Relaxed structures from a DFT study of these cases:
- H2O adsorbed on a full inhibitor layer of HCOOH (bound by HCOOH → CHO2* + ½ H2; 6.7 per nm²) on bare Cu(111)
- the reaction CHO2* + H2O → HCOOH + OH* at a full inhibitor layer of HCOOH (bound by HCOOH → CHO2* + ½ H2; 6.7 per nm²) on bare Cu(111)

They can include metastable forms and reference structures, such as a clean host or a free molecule. Learned potentials proposed many of the starting structures, and made any amorphous part.

A slab (C10Cu108H12O21), relaxed in r2SCAN+rVV10 with the first 54 atoms held:
151
Lattice="13.0813 0 0 -6.5407 11.3288 0 0 0 25" pbc="T T F"
Cu 2.907 0 6
Cu 7.267 0 6
Cu 11.628 0 6
Cu 0.727 1.259 6
Cu 5.087 1.259 6
Cu 9.448 1.259 6
Cu -1.454 2.518 6
Cu 2.907 2.518 6
Cu 7.267 2.518 6
Cu 0.727 3.776 6
Cu 5.087 3.776 6
Cu 9.448 3.776 6
Cu -1.454 5.035 6
Cu 2.907 5.035 6
Cu 7.267 5.035 6
Cu -3.634 6.294 6
Cu 0.727 6.294 6
Cu 5.087 6.294 6
Cu -1.454 7.553 6
Cu 2.907 7.553 6
Cu 7.267 7.553 6
Cu -3.634 8.811 6
Cu 0.727 8.811 6
Cu 5.087 8.811 6
Cu -5.814 10.07 6
Cu -1.453 10.07 6
Cu 2.907 10.07 6
Cu 1.454 0 8.056
Cu 5.814 0 8.056
Cu 10.174 0 8.056
Cu -0.727 1.259 8.056
Cu 3.634 1.259 8.056
Cu 7.994 1.259 8.056
Cu 1.454 2.518 8.056
Cu 5.814 2.518 8.056
Cu 10.174 2.518 8.056
Cu -0.727 3.776 8.056
Cu 3.634 3.776 8.056
Cu 7.994 3.776 8.056
Cu -2.907 5.035 8.056
Cu 1.454 5.035 8.056
Cu 5.814 5.035 8.056
Cu -0.727 6.294 8.056
Cu 3.634 6.294 8.056
Cu 7.994 6.294 8.056
Cu -2.907 7.553 8.056
Cu 1.454 7.553 8.056
Cu 5.814 7.553 8.056
Cu -5.087 8.811 8.056
Cu -0.727 8.811 8.056
Cu 3.634 8.811 8.056
Cu -2.907 10.07 8.056
Cu 1.454 10.07 8.056
Cu 5.814 10.07 8.056
Cu 6.521 1.229 10.126
Cu 10.886 1.228 10.107
Cu 2.177 1.253 10.079
Cu -0.045 2.498 10.093
Cu 4.366 2.508 10.108
Cu 8.735 2.508 10.136
Cu 6.548 3.74 10.093
Cu 2.145 3.763 10.079
Cu 10.882 3.767 10.126
Cu -0.017 5.01 10.133
Cu 4.352 5.013 10.117
Cu 8.699 5.031 10.122
Cu -2.179 6.286 10.122
Cu 2.187 6.267 10.106
Cu 6.503 6.266 10.113
Cu 0.012 7.517 10.114
Cu 4.347 7.55 10.105
Cu 8.693 7.536 10.091
Cu -2.193 8.774 10.106
Cu 2.171 8.823 10.094
Cu 6.533 8.787 10.133
Cu -4.348 10.049 10.137
Cu -0.029 10.028 10.122
Cu 4.362 10.064 10.12
Cu -2.186 11.312 10.118
Cu 2.144 11.324 10.092
Cu 6.546 11.281 10.092
Cu 0.713 1.231 12.045
Cu 2.86 0.041 12.136
Cu 9.428 1.211 12.141
Cu 7.302 2.422 12.116
Cu 2.896 2.528 12.074
Cu 11.533 2.489 12.145
Cu 0.648 3.67 12.137
Cu 5.126 3.753 12.131
Cu 2.888 4.968 12.125
Cu 7.203 5.009 12.132
Cu 0.768 6.186 12.141
Cu 9.436 6.302 12.109
Cu 7.189 7.472 12.127
Cu 2.865 7.586 12.094
Cu -3.651 8.744 12.138
Cu 0.743 8.78 12.145
Cu 5.07 8.83 12.15
Cu -1.552 10.04 12.136
Cu 2.924 10.111 12.105
Cu 0.631 11.245 12.135
Cu 5.169 11.318 12.139
Cu 5.055 1.261 12.168
Cu 9.393 3.817 12.184
Cu -1.46 5.026 12.153
Cu 4.964 6.305 12.158
Cu -1.373 7.526 12.154
Cu -5.765 9.998 12.171
O 2.988 3.754 13.873
O 6.163 4.286 13.869
O -3.638 7.481 13.918
O 1.967 8.22 13.935
O 2.886 11.231 13.897
O 12.216 0.304 14.084
O 2.741 0.572 14.109
O 4.829 1.387 14.143
O 11.196 2.29 14.107
O 7.428 2.451 14.103
O 0.807 3.289 14.113
O 9.354 4.46 14.091
O -1.57 5.096 14.101
O 1.225 6.111 14.094
O 4.466 6.585 14.072
O 7.256 7.062 14.104
O -0.89 7.893 14.072
O 4.988 8.774 14.124
O -1.943 9.866 14.089
O 0.678 10.937 14.118
O -5.473 9.875 14.244
H -4.88 10.635 14.435
H 6.72 10.163 14.528
C 6.792 3.416 14.556
C 1.937 3.552 14.561
C 1.601 7.191 14.584
C 8.381 7.28 14.582
C -1.408 8.881 14.644
C 1.822 11.084 14.577
C 3.795 0.974 14.691
C 11.701 1.297 14.665
C -2.648 4.8 14.652
C 4.723 7.668 14.654
H 6.761 3.552 15.646
H 2.059 3.597 15.654
H 1.639 7.264 15.681
H 8.482 7.288 15.678
H -1.385 8.882 15.746
H 1.944 11.082 15.671
H 3.77 0.98 15.792
H 11.705 1.284 15.765
H -2.671 4.856 15.752
H 4.692 7.649 15.755

A slab (C10Cu108H12O21), relaxed in r2SCAN+rVV10 with the first 54 atoms held:
151
Lattice="13.0813 0 0 -6.5407 11.3288 0 0 0 25" pbc="T T F"
Cu 2.907 0 6
Cu 7.267 0 6
Cu 11.628 0 6
Cu 0.727 1.259 6
Cu 5.087 1.259 6
Cu 9.448 1.259 6
Cu -1.454 2.518 6
Cu 2.907 2.518 6
Cu 7.267 2.518 6
Cu 0.727 3.776 6
Cu 5.087 3.776 6
Cu 9.448 3.776 6
Cu -1.454 5.035 6
Cu 2.907 5.035 6
Cu 7.267 5.035 6
Cu -3.634 6.294 6
Cu 0.727 6.294 6
Cu 5.087 6.294 6
Cu -1.454 7.553 6
Cu 2.907 7.553 6
Cu 7.267 7.553 6
Cu -3.634 8.811 6
Cu 0.727 8.811 6
Cu 5.087 8.811 6
Cu -5.814 10.07 6
Cu -1.453 10.07 6
Cu 2.907 10.07 6
Cu 1.454 0 8.056
Cu 5.814 0 8.056
Cu 10.174 0 8.056
Cu -0.727 1.259 8.056
Cu 3.634 1.259 8.056
Cu 7.994 1.259 8.056
Cu 1.454 2.518 8.056
Cu 5.814 2.518 8.056
Cu 10.174 2.518 8.056
Cu -0.727 3.776 8.056
Cu 3.634 3.776 8.056
Cu 7.994 3.776 8.056
Cu -2.907 5.035 8.056
Cu 1.454 5.035 8.056
Cu 5.814 5.035 8.056
Cu -0.727 6.294 8.056
Cu 3.634 6.294 8.056
Cu 7.994 6.294 8.056
Cu -2.907 7.553 8.056
Cu 1.454 7.553 8.056
Cu 5.814 7.553 8.056
Cu -5.087 8.811 8.056
Cu -0.727 8.811 8.056
Cu 3.634 8.811 8.056
Cu -2.907 10.07 8.056
Cu 1.454 10.07 8.056
Cu 5.814 10.07 8.056
Cu 2.14 1.244 10.083
Cu 6.523 1.222 10.072
Cu 10.912 1.239 10.079
Cu -0.018 2.522 10.116
Cu 4.33 2.502 10.056
Cu 8.74 2.499 10.058
Cu 2.158 3.772 10.107
Cu 6.53 3.765 10.05
Cu 10.895 3.772 10.14
Cu 4.325 5.044 10.106
Cu 8.717 5.015 10.129
Cu 6.526 6.263 10.139
Cu 4.353 7.527 10.143
Cu 8.723 7.512 10.125
Cu -2.187 8.795 10.127
Cu 6.54 8.772 10.104
Cu -0.009 10.045 10.14
Cu 4.346 10.046 10.105
Cu -4.345 10.065 10.091
Cu -2.186 11.32 10.105
Cu 2.16 11.294 10.082
Cu 6.545 11.28 10.076
Cu -0.005 5.041 10.156
Cu -2.183 6.295 10.154
Cu 2.167 6.3 10.171
Cu -0.024 7.544 10.163
Cu 2.169 8.793 10.157
Cu 9.464 1.215 12.042
Cu 7.277 2.481 11.987
Cu 5.06 3.746 12.018
Cu 2.902 0.04 12.123
Cu 7.246 0.028 12.141
Cu 0.685 1.217 12.096
Cu 5.117 1.323 12.103
Cu 2.868 2.481 12.075
Cu 7.229 4.934 12.144
Cu 7.245 7.455 12.14
Cu -3.669 8.806 12.111
Cu 5.121 8.812 12.117
Cu -5.769 10.025 12.101
Cu -1.49 10.125 12.135
Cu 5.127 11.286 12.079
Cu 11.579 2.493 12.16
Cu 0.703 3.731 12.165
Cu 9.41 3.694 12.162
Cu -1.465 5.018 12.166
Cu 2.883 4.98 12.165
Cu 5.065 6.234 12.205
Cu 9.413 6.222 12.197
Cu 0.706 6.315 12.205
Cu -1.525 7.595 12.232
Cu 2.938 7.568 12.224
Cu 0.713 8.839 12.193
Cu 2.907 10.102 12.159
O -0.147 0.484 13.83
O 2.862 1.271 13.888
O -4.688 9.499 13.861
O 8.861 3.029 14.034
O 3.01 10.959 14.009
O 7.417 0.33 14.091
O 5.027 1.832 14.065
O 11.477 2.159 14.129
O 0.896 3.573 14.126
O 7.058 4.345 14.088
O 2.886 4.599 14.146
O -1.551 5.007 14.103
O 9.462 5.877 14.141
O 0.768 6.531 14.148
O 7.362 7.527 14.119
O 5.124 9.07 14.06
O -1.79 10.244 14.075
O 5.094 5.995 14.241
O 3.24 7.86 14.171
O -1.926 8.004 14.175
O 0.735 8.779 14.16
C 12.213 1.254 14.547
C 3.92 1.522 14.546
H 5.846 5.41 14.467
H 4.272 5.514 14.475
C 8.514 0.04 14.607
C 7.887 3.558 14.615
C 7.874 8.563 14.56
C 1.869 4.087 14.703
C -2.579 5.422 14.677
C 0.788 7.651 14.707
C 4.195 8.495 14.674
C -1.913 9.153 14.679
H 12.254 1.076 15.631
H 3.831 1.482 15.642
H 7.901 8.707 15.65
H 8.603 0.166 15.698
H 7.732 3.31 15.676
H 1.868 4.079 15.803
H -2.576 5.372 15.777
H 0.844 7.643 15.807
H 4.221 8.557 15.773
H -2.026 9.21 15.774

A slab (C10Cu108H10O20), relaxed in r2SCAN+rVV10 with the first 54 atoms held:
148
Lattice="13.0813 0 0 -6.5407 11.3288 0 0 0 25" pbc="T T F"
Cu 2.907 0 6
Cu 7.267 0 6
Cu 11.628 0 6
Cu 0.727 1.259 6
Cu 5.087 1.259 6
Cu 9.448 1.259 6
Cu -1.454 2.518 6
Cu 2.907 2.518 6
Cu 7.267 2.518 6
Cu 0.727 3.776 6
Cu 5.087 3.776 6
Cu 9.448 3.776 6
Cu -1.454 5.035 6
Cu 2.907 5.035 6
Cu 7.267 5.035 6
Cu -3.634 6.294 6
Cu 0.727 6.294 6
Cu 5.087 6.294 6
Cu -1.454 7.553 6
Cu 2.907 7.553 6
Cu 7.267 7.553 6
Cu -3.634 8.811 6
Cu 0.727 8.811 6
Cu 5.087 8.811 6
Cu -5.814 10.07 6
Cu -1.453 10.07 6
Cu 2.907 10.07 6
Cu 1.454 0 8.056
Cu 5.814 0 8.056
Cu 10.174 0 8.056
Cu -0.727 1.259 8.056
Cu 3.634 1.259 8.056
Cu 7.994 1.259 8.056
Cu 1.454 2.518 8.056
Cu 5.814 2.518 8.056
Cu 10.174 2.518 8.056
Cu -0.727 3.776 8.056
Cu 3.634 3.776 8.056
Cu 7.994 3.776 8.056
Cu -2.907 5.035 8.056
Cu 1.454 5.035 8.056
Cu 5.814 5.035 8.056
Cu -0.727 6.294 8.056
Cu 3.634 6.294 8.056
Cu 7.994 6.294 8.056
Cu -2.907 7.553 8.056
Cu 1.454 7.553 8.056
Cu 5.814 7.553 8.056
Cu -5.087 8.811 8.056
Cu -0.727 8.811 8.056
Cu 3.634 8.811 8.056
Cu -2.907 10.07 8.056
Cu 1.454 10.07 8.056
Cu 5.814 10.07 8.056
Cu 2.15 1.243 10.084
Cu 6.531 1.234 10.134
Cu 10.895 1.239 10.087
Cu -0.023 2.508 10.12
Cu 4.363 2.505 10.089
Cu 8.723 2.493 10.122
Cu 6.536 3.73 10.078
Cu 2.152 3.775 10.085
Cu 10.899 3.767 10.111
Cu -0.003 5.029 10.145
Cu 4.331 5.008 10.091
Cu 8.696 5.015 10.078
Cu -2.179 6.283 10.127
Cu 6.528 6.279 10.069
Cu 8.722 7.526 10.105
Cu 4.338 7.556 10.089
Cu -2.187 8.793 10.125
Cu 6.534 8.787 10.108
Cu -4.342 10.072 10.102
Cu 4.347 10.062 10.106
Cu -2.178 11.313 10.13
Cu 2.151 11.3 10.092
Cu 6.551 11.288 10.087
Cu 2.176 6.285 10.158
Cu -0.02 7.535 10.162
Cu 2.163 8.79 10.162
Cu -0.013 10.035 10.151
Cu 2.885 2.504 12.028
Cu 5.044 6.291 12.036
Cu 2.887 0.045 12.145
Cu 0.698 1.226 12.127
Cu 9.458 1.207 12.104
Cu 11.543 2.514 12.144
Cu 5.083 3.759 12.121
Cu 9.404 3.776 12.112
Cu 7.188 4.999 12.059
Cu 9.393 6.24 12.12
Cu 7.224 7.453 12.118
Cu -3.681 8.79 12.112
Cu 5.105 8.821 12.125
Cu -5.776 10.011 12.121
Cu 2.912 10.077 12.142
Cu 0.676 11.304 12.145
Cu 5.142 11.294 12.081
Cu 5.081 1.295 12.156
Cu 7.317 2.475 12.159
Cu 0.713 3.71 12.156
Cu -1.432 5.018 12.151
Cu 2.911 4.976 12.17
Cu 0.729 6.275 12.18
Cu -1.531 7.542 12.204
Cu 2.956 7.535 12.209
Cu 0.732 8.783 12.221
Cu -1.501 10.063 12.166
O 12.761 0.499 13.831
O 6.084 4.535 13.822
O 9.294 5.072 13.86
O -4.758 9.373 13.891
O 3.003 11.146 13.914
O 2.754 0.762 14.016
O 7.321 0.052 14.11
O 4.833 1.616 14.095
O 11.346 2.212 14.128
O 7.472 2.802 14.139
O 0.965 3.45 14.095
O 2.992 4.435 14.081
O -1.566 4.975 14.122
O 0.815 6.366 14.126
O 7.383 7.349 14.117
O 3.49 7.408 14.145
O -2.006 7.771 14.148
O 5.09 8.983 14.099
O -1.748 10.004 14.116
O 0.875 8.611 14.19
C 12.066 1.291 14.55
C 3.762 1.226 14.612
C 6.769 3.74 14.55
C 1.989 3.924 14.643
C -2.72 5.013 14.563
C 7.844 8.411 14.573
C 1.922 11.295 14.58
C 0.89 7.467 14.712
C 4.322 8.181 14.68
C -1.943 8.911 14.684
H 12.115 1.122 15.634
H 6.722 3.92 15.632
H 8.576 0.032 15.672
H 3.68 1.317 15.707
H 2.025 3.866 15.742
H -2.862 4.99 15.652
H 7.854 8.543 15.665
H 0.969 7.432 15.81
H 4.386 8.146 15.78
H -2.079 8.942 15.777

A slab (C10Cu108H10O20), relaxed in r2SCAN+rVV10 with the first 54 atoms held:
148
Lattice="13.0813 0 0 -6.5407 11.3288 0 0 0 25" pbc="T T F"
Cu 2.907 0 6
Cu 7.267 0 6
Cu 11.628 0 6
Cu 0.727 1.259 6
Cu 5.087 1.259 6
Cu 9.448 1.259 6
Cu -1.454 2.518 6
Cu 2.907 2.518 6
Cu 7.267 2.518 6
Cu 0.727 3.776 6
Cu 5.087 3.776 6
Cu 9.448 3.776 6
Cu -1.454 5.035 6
Cu 2.907 5.035 6
Cu 7.267 5.035 6
Cu -3.634 6.294 6
Cu 0.727 6.294 6
Cu 5.087 6.294 6
Cu -1.454 7.553 6
Cu 2.907 7.553 6
Cu 7.267 7.553 6
Cu -3.634 8.811 6
Cu 0.727 8.811 6
Cu 5.087 8.811 6
Cu -5.814 10.07 6
Cu -1.453 10.07 6
Cu 2.907 10.07 6
Cu 1.454 0 8.056
Cu 5.814 0 8.056
Cu 10.174 0 8.056
Cu -0.727 1.259 8.056
Cu 3.634 1.259 8.056
Cu 7.994 1.259 8.056
Cu 1.454 2.518 8.056
Cu 5.814 2.518 8.056
Cu 10.174 2.518 8.056
Cu -0.727 3.776 8.056
Cu 3.634 3.776 8.056
Cu 7.994 3.776 8.056
Cu -2.907 5.035 8.056
Cu 1.454 5.035 8.056
Cu 5.814 5.035 8.056
Cu -0.727 6.294 8.056
Cu 3.634 6.294 8.056
Cu 7.994 6.294 8.056
Cu -2.907 7.553 8.056
Cu 1.454 7.553 8.056
Cu 5.814 7.553 8.056
Cu -5.087 8.811 8.056
Cu -0.727 8.811 8.056
Cu 3.634 8.811 8.056
Cu -2.907 10.07 8.056
Cu 1.454 10.07 8.056
Cu 5.814 10.07 8.056
Cu 6.527 3.745 10.048
Cu 2.152 1.231 10.075
Cu 6.53 1.224 10.132
Cu 10.872 1.248 10.141
Cu -0.018 2.507 10.119
Cu 4.354 2.482 10.063
Cu 8.714 2.502 10.114
Cu 2.16 3.777 10.082
Cu 10.907 3.753 10.121
Cu 0.006 5.021 10.137
Cu 4.327 5.022 10.063
Cu 8.714 5.014 10.066
Cu -2.172 6.279 10.124
Cu 2.18 6.297 10.148
Cu 6.532 6.287 10.063
Cu 8.727 7.524 10.104
Cu 4.335 7.56 10.092
Cu -2.186 8.793 10.129
Cu 6.535 8.786 10.109
Cu -4.352 10.066 10.106
Cu 4.333 10.061 10.126
Cu -2.177 11.3 10.131
Cu 2.169 11.327 10.15
Cu 6.531 11.281 10.086
Cu -0.016 7.539 10.16
Cu 2.163 8.804 10.176
Cu -0.003 10.041 10.166
Cu 2.89 2.489 12.015
Cu 5.052 3.772 12.044
Cu 7.192 4.991 12.041
Cu 5.078 6.251 12.039
Cu 2.883 0.024 12.145
Cu 0.712 1.197 12.085
Cu 7.206 2.548 12.087
Cu 9.425 3.799 12.103
Cu -1.4 5.007 12.141
Cu 2.944 4.994 12.146
Cu 9.408 6.239 12.116
Cu 7.232 7.425 12.118
Cu -3.685 8.782 12.118
Cu 5.115 8.799 12.119
Cu 7.294 9.998 12.135
Cu 5.089 11.303 12.108
Cu 7.228 0.001 12.18
Cu 5.058 1.289 12.157
Cu 9.409 1.333 12.233
Cu 11.615 2.517 12.187
Cu 0.766 3.707 12.173
Cu 0.749 6.26 12.159
Cu -1.524 7.531 12.198
Cu 2.97 7.537 12.211
Cu 0.723 8.768 12.232
Cu -1.493 10.056 12.176
Cu 2.907 10.116 12.193
O 12.828 0.32 13.766
O 9.334 5.1 13.856
O -4.732 9.285 13.899
O 2.727 0.638 14.033
O 7.167 3.064 13.985
O 4.788 1.541 14.088
O 9.165 2.051 14.143
O 1.238 3.401 14.079
O 3.181 4.538 14.062
O -1.526 4.957 14.109
O 0.859 6.266 14.1
O 7.421 7.255 14.109
O 3.452 7.457 14.146
O -2.045 7.727 14.134
O 5.192 8.875 14.077
O -1.755 9.956 14.122
O 2.857 10.415 14.14
O 0.783 11.29 14.126
O 11.78 2.252 14.173
O 0.747 8.502 14.197
C 12.364 1.23 14.543
C 3.736 1.117 14.616
C 8.158 2.629 14.62
C 2.232 3.937 14.626
C -2.678 5.022 14.554
C 7.873 8.317 14.573
C 0.843 7.359 14.705
C 4.341 8.172 14.67
C -1.966 8.861 14.681
C 1.808 10.842 14.687
H -0.568 1.061 15.618
H -2.815 5.005 15.644
H 3.676 1.188 15.713
H 8.141 2.779 15.71
H 2.291 3.853 15.722
H 7.875 8.442 15.666
H 0.907 7.312 15.803
H 4.385 8.17 15.77
H -2.105 8.885 15.773
H 1.798 10.836 15.787

A slab (C9Cu108H10O19), relaxed in r2SCAN+rVV10 with the first 54 atoms held:
146
Lattice="13.0813 0 0 -6.5407 11.3288 0 0 0 25" pbc="T T F"
Cu 2.907 0 6
Cu 7.267 0 6
Cu 11.628 0 6
Cu 0.727 1.259 6
Cu 5.087 1.259 6
Cu 9.448 1.259 6
Cu -1.454 2.518 6
Cu 2.907 2.518 6
Cu 7.267 2.518 6
Cu 0.727 3.776 6
Cu 5.087 3.776 6
Cu 9.448 3.776 6
Cu -1.454 5.035 6
Cu 2.907 5.035 6
Cu 7.267 5.035 6
Cu -3.634 6.294 6
Cu 0.727 6.294 6
Cu 5.087 6.294 6
Cu -1.454 7.553 6
Cu 2.907 7.553 6
Cu 7.267 7.553 6
Cu -3.634 8.811 6
Cu 0.727 8.811 6
Cu 5.087 8.811 6
Cu -5.814 10.07 6
Cu -1.453 10.07 6
Cu 2.907 10.07 6
Cu 1.454 0 8.056
Cu 5.814 0 8.056
Cu 10.174 0 8.056
Cu -0.727 1.259 8.056
Cu 3.634 1.259 8.056
Cu 7.994 1.259 8.056
Cu 1.454 2.518 8.056
Cu 5.814 2.518 8.056
Cu 10.174 2.518 8.056
Cu -0.727 3.776 8.056
Cu 3.634 3.776 8.056
Cu 7.994 3.776 8.056
Cu -2.907 5.035 8.056
Cu 1.454 5.035 8.056
Cu 5.814 5.035 8.056
Cu -0.727 6.294 8.056
Cu 3.634 6.294 8.056
Cu 7.994 6.294 8.056
Cu -2.907 7.553 8.056
Cu 1.454 7.553 8.056
Cu 5.814 7.553 8.056
Cu -5.087 8.811 8.056
Cu -0.727 8.811 8.056
Cu 3.634 8.811 8.056
Cu -2.907 10.07 8.056
Cu 1.454 10.07 8.056
Cu 5.814 10.07 8.056
Cu 2.141 1.243 10.083
Cu 6.527 1.216 10.088
Cu 10.909 1.238 10.08
Cu -0.025 2.51 10.124
Cu 4.345 2.507 10.089
Cu 8.731 2.514 10.073
Cu 2.15 3.77 10.104
Cu 6.517 3.76 10.072
Cu 10.903 3.768 10.137
Cu 4.321 5.021 10.103
Cu 8.702 5.012 10.086
Cu -2.154 6.286 10.113
Cu 6.525 6.277 10.089
Cu 4.343 7.535 10.121
Cu 8.718 7.544 10.069
Cu -2.177 8.798 10.118
Cu 6.532 8.783 10.109
Cu -4.348 10.076 10.097
Cu 4.341 10.05 10.119
Cu -2.183 11.311 10.113
Cu 2.166 11.289 10.089
Cu 6.544 11.28 10.088
Cu -0.013 5.029 10.169
Cu 2.166 6.287 10.17
Cu -0.01 7.545 10.165
Cu 2.17 8.793 10.175
Cu -0.002 10.045 10.163
Cu 9.443 1.255 12.034
Cu 7.283 2.488 12.027
Cu 9.433 6.273 12.032
Cu 2.9 0.034 12.134
Cu 0.676 1.211 12.115
Cu 5.119 1.278 12.116
Cu 2.851 2.475 12.065
Cu 5.045 3.691 12.109
Cu 7.308 4.978 12.117
Cu 5.045 6.301 12.111
Cu 7.283 7.456 12.108
Cu -3.659 8.814 12.09
Cu 5.125 8.801 12.13
Cu -5.772 10.01 12.128
Cu 5.112 11.287 12.091
Cu 7.277 0.019 12.167
Cu 11.546 2.492 12.172
Cu 0.672 3.715 12.171
Cu 9.39 3.752 12.152
Cu -1.503 5.024 12.209
Cu 2.871 4.965 12.177
Cu 0.695 6.285 12.194
Cu 2.937 7.538 12.219
Cu -1.529 7.565 12.211
Cu 0.727 8.808 12.221
Cu -1.472 10.094 12.161
Cu 2.927 10.102 12.192
O 5.797 4.987 13.384
O 12.813 0.444 13.837
O 2.837 1.07 13.922
O -4.783 9.424 13.91
O 7.539 0.31 14.098
O 4.991 1.693 14.069
O 0.892 3.526 14.117
O 9.196 4.076 14.094
O 2.935 4.478 14.109
O -1.846 5.029 14.139
O 0.714 6.411 14.137
O 7.588 7.303 14.099
O -2.071 7.877 14.132
O 5.203 8.809 14.096
O -1.757 10.105 14.112
O 3.008 10.623 14.126
O 11.371 2.126 14.163
O 3.391 7.481 14.163
O 0.772 8.658 14.189
H 5.751 4.96 14.345
C 12.115 1.218 14.57
C 3.885 1.396 14.561
C 7.944 8.401 14.573
C 1.917 3.989 14.669
C 10.194 4.587 14.67
C 0.775 7.518 14.718
C 4.313 8.153 14.687
C -1.981 9.01 14.674
C 2.02 11.188 14.666
H 12.181 1.044 15.653
H 3.79 1.442 15.656
H 7.971 8.5 15.669
H 1.942 3.945 15.768
H 10.138 4.658 15.767
H 0.825 7.488 15.817
H 4.35 8.157 15.787
H -2.123 9.04 15.766
H 2.065 11.312 15.758

A slab (C9Cu108H10O19), relaxed in r2SCAN+rVV10 with the first 54 atoms held:
146
Lattice="13.0813 0 0 -6.5407 11.3288 0 0 0 25" pbc="T T F"
Cu 2.907 0 6
Cu 7.267 0 6
Cu 11.628 0 6
Cu 0.727 1.259 6
Cu 5.087 1.259 6
Cu 9.448 1.259 6
Cu -1.454 2.518 6
Cu 2.907 2.518 6
Cu 7.267 2.518 6
Cu 0.727 3.776 6
Cu 5.087 3.776 6
Cu 9.448 3.776 6
Cu -1.454 5.035 6
Cu 2.907 5.035 6
Cu 7.267 5.035 6
Cu -3.634 6.294 6
Cu 0.727 6.294 6
Cu 5.087 6.294 6
Cu -1.454 7.552 6
Cu 2.907 7.552 6
Cu 7.267 7.552 6
Cu -3.634 8.811 6
Cu 0.727 8.811 6
Cu 5.087 8.811 6
Cu -5.814 10.07 6
Cu -1.454 10.07 6
Cu 2.907 10.07 6
Cu 1.454 0 8.056
Cu 5.814 0 8.056
Cu 10.174 0 8.056
Cu -0.727 1.259 8.056
Cu 3.634 1.259 8.056
Cu 7.994 1.259 8.056
Cu 1.454 2.518 8.056
Cu 5.814 2.518 8.056
Cu 10.174 2.518 8.056
Cu -0.727 3.776 8.056
Cu 3.634 3.776 8.056
Cu 7.994 3.776 8.056
Cu -2.907 5.035 8.056
Cu 1.454 5.035 8.056
Cu 5.814 5.035 8.056
Cu -0.727 6.294 8.056
Cu 3.634 6.294 8.056
Cu 7.994 6.294 8.056
Cu -2.907 7.552 8.056
Cu 1.454 7.552 8.056
Cu 5.814 7.552 8.056
Cu -5.087 8.811 8.056
Cu -0.727 8.811 8.056
Cu 3.634 8.811 8.056
Cu -2.907 10.07 8.056
Cu 1.454 10.07 8.056
Cu 5.814 10.07 8.056
Cu 2.14 1.245 10.084
Cu 6.528 1.218 10.087
Cu 10.91 1.239 10.08
Cu -0.024 2.512 10.124
Cu 4.342 2.508 10.092
Cu 8.731 2.514 10.072
Cu 2.152 3.767 10.111
Cu 6.516 3.761 10.073
Cu 10.903 3.769 10.139
Cu 4.32 5.022 10.104
Cu 8.703 5.011 10.088
Cu -2.153 6.287 10.113
Cu 6.525 6.277 10.091
Cu 4.343 7.535 10.123
Cu 8.717 7.544 10.069
Cu -2.176 8.798 10.117
Cu 6.531 8.783 10.11
Cu 4.342 10.05 10.119
Cu -4.35 10.075 10.095
Cu -2.182 11.313 10.11
Cu 2.167 11.289 10.089
Cu 6.544 11.279 10.088
Cu -0.013 5.029 10.17
Cu 2.166 6.286 10.171
Cu -0.01 7.546 10.165
Cu 2.17 8.793 10.175
Cu -0.002 10.046 10.162
Cu 9.445 1.254 12.032
Cu 7.285 2.49 12.026
Cu 9.435 6.276 12.031
Cu 2.9 0.027 12.125
Cu 0.671 1.21 12.113
Cu 5.125 1.28 12.113
Cu 2.849 2.468 12.081
Cu 5.045 3.694 12.109
Cu 7.311 4.98 12.119
Cu 5.045 6.302 12.113
Cu 7.284 7.459 12.11
Cu -3.657 8.814 12.087
Cu 5.125 8.8 12.132
Cu -5.771 10.009 12.131
Cu 5.11 11.286 12.091
Cu 7.28 0.02 12.166
Cu 11.547 2.493 12.173
Cu 0.669 3.718 12.173
Cu 9.391 3.751 12.153
Cu -1.505 5.028 12.212
Cu 2.871 4.965 12.179
Cu 0.692 6.289 12.196
Cu 2.936 7.537 12.22
Cu -1.528 7.571 12.212
Cu 0.727 8.812 12.22
Cu -1.472 10.099 12.159
Cu 2.928 10.101 12.193
O 5.798 4.988 13.387
O -0.256 0.454 13.837
O 2.842 1.152 13.893
O -4.798 9.44 13.918
O 7.548 0.321 14.095
O 5.012 1.7 14.074
O 0.884 3.546 14.119
O 9.194 4.074 14.095
O 2.929 4.493 14.113
O -1.849 5.033 14.142
O 0.705 6.423 14.14
O 7.592 7.312 14.098
O -2.077 7.891 14.133
O 5.202 8.807 14.098
O -1.773 10.121 14.109
O 3.011 10.625 14.127
O 11.375 2.129 14.164
O 3.383 7.489 14.166
O 0.765 8.669 14.189
H 5.747 4.955 14.347
C 12.123 1.224 14.571
C 3.897 1.423 14.552
C 7.945 8.409 14.577
C 1.909 4.01 14.672
C 10.193 4.585 14.673
C 0.766 7.53 14.719
C 4.308 8.156 14.689
C -1.995 9.026 14.673
C 2.027 11.197 14.664
H 3.794 1.433 15.647
H 12.191 1.05 15.654
H 7.985 8.498 15.673
H 1.93 3.971 15.772
H 10.137 4.648 15.77
H 0.815 7.502 15.818
H 4.345 8.161 15.79
H -2.141 9.059 15.765
H 2.073 11.327 15.757
